Relaxed structures: In0.9375Al0.0625As0.875Sb0.125/In0.6875Al0.0625Ga0.25As0.6875Sb0.3125 on GaSb(001)

Each layer is strained to the substrate's lattice, and an alloy is one quasirandom cell.

Bulk In0.6875Al0.0625Ga0.25As0.6875Sb0.3125, strained in its (001) plane (1 Al, 11 As, 4 Ga, 11 In and 5 Sb atoms), relaxed in r2SCAN+rVV10:
32
Lattice="8.6394 0 0 0 8.6394 0 0 0 12.1355" pbc="T T T"
Ga 4.329 4.284 0.748
In 4.343 0.021 0.762
In 8.609 0.147 0.839
Ga 8.616 4.192 0.817
As 2.166 4.262 2.059
As 2.163 0.011 2.246
As 6.462 4.203 2.17
As 6.469 0.098 2.365
In 2.063 6.402 3.63
In 2.244 2.195 3.674
Al 6.398 2.201 3.686
In 6.583 6.414 3.698
As 4.407 2.177 5.137
Sb 8.58 2.251 5.239
As 0.031 6.373 5.339
Sb 4.3 6.485 5.261
In 4.278 0.152 6.81
In 4.261 4.19 6.794
Ga 0.069 4.371 6.81
In 0.064 8.577 6.835
As 2.08 4.294 8.258
As 2.186 0.03 8.402
Sb 6.56 4.232 8.358
Sb 6.473 0.124 8.521
In 2.238 6.429 9.83
In 2.135 2.217 9.907
In 6.367 6.435 10.002
Ga 6.507 2.244 10.071
As 4.386 2.268 11.406
As 8.576 2.266 11.429
Sb 0.017 6.401 11.534
As 4.272 6.366 11.531

A superlattice of the two layers (3 Al, 39 As, 6 Ga, 39 In and 9 Sb atoms), relaxed in r2SCAN:
96
Lattice="8.6394 0 0 0 8.6394 0 0 0 36.5605" pbc="T T T"
In 4.333 0.096 0.744
In 0.005 8.571 0.716
In 4.351 4.235 0.836
In 8.629 4.388 0.845
As 2.161 0.013 2.261
As 2.18 4.307 2.349
As 6.494 8.628 2.25
As 6.477 4.328 2.391
In 6.499 2.1 3.817
In 2.211 6.511 3.833
In 6.438 6.538 3.846
In 2.15 2.129 3.85
As 8.638 6.505 5.308
As 4.341 2.026 5.355
As 8.628 2.138 5.357
As 4.329 6.598 5.438
Al 4.329 0.028 6.843
In 4.396 4.278 6.766
In 8.552 4.336 6.808
In 0.006 8.626 6.886
As 2.29 0.034 8.283
As 6.363 0.02 8.283
Sb 2.173 4.301 8.414
As 6.455 4.294 8.395
In 6.375 6.512 9.831
In 6.457 2.116 9.925
In 2.289 6.621 9.92
In 2.184 2.032 10.016
As 4.342 2.111 11.529
As 8.62 2.083 11.486
As 4.355 6.517 11.522
Sb 8.628 6.535 11.472
In 0.012 4.223 13.024
In 4.312 4.316 12.988
In 4.346 8.632 13.111
In 8.617 0.075 13.192
As 2.173 4.304 14.543
As 6.47 4.294 14.514
As 2.182 0 14.664
As 6.458 0.01 14.698
In 2.201 2.201 16.134
In 6.438 2.221 16.137
In 2.151 6.423 16.139
In 6.49 6.404 16.098
As 8.636 2.266 17.598
As 4.345 6.365 17.645
As 4.322 2.244 17.709
As 8.615 6.369 17.666
In 8.605 0.034 19.03
Ga 8.619 4.281 19.036
Ga 4.338 4.327 19.065
In 4.354 8.599 19.104
As 2.147 4.325 20.332
As 6.489 4.231 20.445
As 2.128 8.609 20.507
As 6.512 0.079 20.64
In 2.207 2.198 21.894
Al 6.419 2.205 21.942
In 2.05 6.412 21.958
In 6.593 6.415 22.002
As 4.39 2.178 23.365
Sb 8.579 2.255 23.524
Sb 4.305 6.49 23.562
As 0.022 6.378 23.662
In 4.281 0.175 25.089
In 4.262 4.175 25.068
Ga 0.068 4.367 25.112
In 0.062 8.589 25.141
As 2.084 4.293 26.552
As 2.191 0.037 26.695
Sb 6.555 4.226 26.66
Sb 6.466 0.131 26.825
In 2.229 6.432 28.13
In 2.127 2.219 28.207
In 6.364 6.435 28.309
Ga 6.503 2.245 28.387
As 4.374 2.276 29.708
As 8.576 2.265 29.748
As 4.261 6.366 29.836
Sb 0.015 6.406 29.86
In 4.325 0.029 31.192
Ga 4.318 4.283 31.198
In 8.61 0.156 31.319
Ga 8.616 4.188 31.283
As 2.168 4.252 32.54
As 6.446 4.202 32.623
As 2.179 0.041 32.726
As 6.434 0.112 32.805
Al 6.362 2.202 34.146
In 2.068 6.414 34.081
In 6.549 6.427 34.13
In 2.279 2.207 34.208
As 4.441 2.202 35.711
Sb 8.543 2.208 35.673
As 0.006 6.435 35.73
Sb 4.293 6.449 35.738
